Relaxed point defects in Mo2Si (I4/mcm)

Each is one defect in a periodic cell, named by the atoms that it adds and removes. Nearby atoms may have rearranged, and its site needn't be the most stable one. Unless it was free, the lattice is the bulk crystal's, which may come from another functional.

One interstitial C atom (CMo64Si32), relaxed in PBEsol with the lattice free:
97
Lattice="-11.8226 0.0182 0.0319 -5.8761 -5.8762 -9.8043 0.0885 -23.5931 -19.6086" pbc="T T T"
Mo -10.793 -27.441 -26.976
Mo -4.912 -27.436 -26.967
Si -14.671 -26.559 -25.747
Si -8.764 -26.518 -25.747
Mo -10.803 -25.608 -24.524
Mo -4.861 -25.601 -24.532
Mo -13.74 -24.519 -24.516
Mo -7.839 -24.497 -24.533
Si -11.724 -23.581 -23.293
Si -5.807 -23.585 -23.305
Mo -9.691 -24.495 -22.083
Mo -3.762 -24.517 -22.08
Mo -13.751 -22.638 -22.054
Mo -7.843 -22.647 -22.078
Mo -10.821 -21.524 -22.103
Mo -16.707 -21.532 -22.036
Si -5.762 -23.567 -20.868
Si -8.763 -20.567 -20.868
Si -11.747 -23.571 -20.84
Si -14.682 -20.611 -20.813
Mo -9.763 -22.533 -19.726
Mo -3.777 -22.659 -19.609
Mo -12.657 -21.535 -19.597
Mo -6.745 -21.549 -19.634
Mo -10.805 -19.67 -19.622
Mo -4.904 -19.708 -19.625
Mo -13.754 -18.583 -19.596
Mo -7.855 -18.581 -19.609
Si -8.794 -20.622 -18.394
Si -2.876 -20.624 -18.396
Si -11.733 -17.655 -18.379
Si -5.82 -17.68 -18.396
Mo -6.761 -19.721 -17.171
Mo -3.8 -18.605 -17.171
Mo -7.851 -16.787 -17.17
Mo -13.761 -16.725 -17.159
Mo -12.665 -19.692 -17.146
Mo -9.72 -18.623 -17.148
Mo -16.728 -15.629 -17.146
Mo -10.811 -15.631 -17.141
Si -11.746 -17.674 -15.922
Si -5.837 -17.692 -15.943
Si -8.759 -14.816 -15.886
Si -14.711 -14.709 -15.922
Mo -9.725 -16.784 -14.678
Mo -3.816 -16.767 -14.729
Mo -12.711 -15.675 -14.684
Mo -6.75 -15.673 -14.689
Mo -4.921 -13.79 -14.728
Mo -13.821 -12.689 -14.678
Mo -7.9 -12.716 -14.694
Mo -10.888 -13.852 -14.569
Si -8.797 -14.742 -13.453
Si -2.904 -14.735 -13.501
Si -11.778 -11.76 -13.453
Si -5.863 -11.776 -13.498
Mo -6.782 -13.794 -12.25
Mo -3.836 -12.69 -12.276
Mo -10.831 -9.746 -12.25
Mo -12.692 -13.794 -12.232
Mo -9.732 -12.695 -12.226
Mo -13.798 -10.839 -12.25
Mo -7.877 -10.84 -12.249
Mo -16.756 -9.73 -12.243
Si -11.771 -11.769 -11.008
Si -5.859 -11.757 -11.03
Si -14.731 -8.835 -11.035
Si -8.793 -8.822 -11.03
Mo -13.693 -6.85 -9.922
Mo -3.827 -10.859 -9.802
Mo -9.744 -10.841 -9.792
Mo -12.695 -9.744 -9.793
Mo -6.742 -9.705 -9.787
Mo -10.831 -7.892 -9.818
Mo -4.819 -7.783 -9.757
Mo -7.895 -6.79 -9.803
C -15.194 -6.317 -8.723
Si -2.879 -8.864 -8.554
Si -8.815 -8.82 -8.575
Si -11.783 -5.881 -8.589
Si -5.9 -5.843 -8.554
Mo -13.907 -5.03 -7.461
Mo -0.879 -7.964 -7.359
Mo -7.948 -4.938 -7.366
Mo -6.792 -7.898 -7.337
Mo -9.783 -6.807 -7.343
Mo -4.017 -6.98 -7.018
Si -11.843 -5.882 -6.138
Si -5.976 -5.846 -6.082
Mo -9.803 -4.951 -4.908
Mo -3.877 -4.988 -4.89
Mo -12.753 -3.875 -4.911
Mo -6.833 -3.838 -4.885
Si -2.936 -2.951 -3.694
Si -8.865 -2.935 -3.684
Mo -6.808 -2.032 -2.494
Mo -12.731 -2.003 -2.439
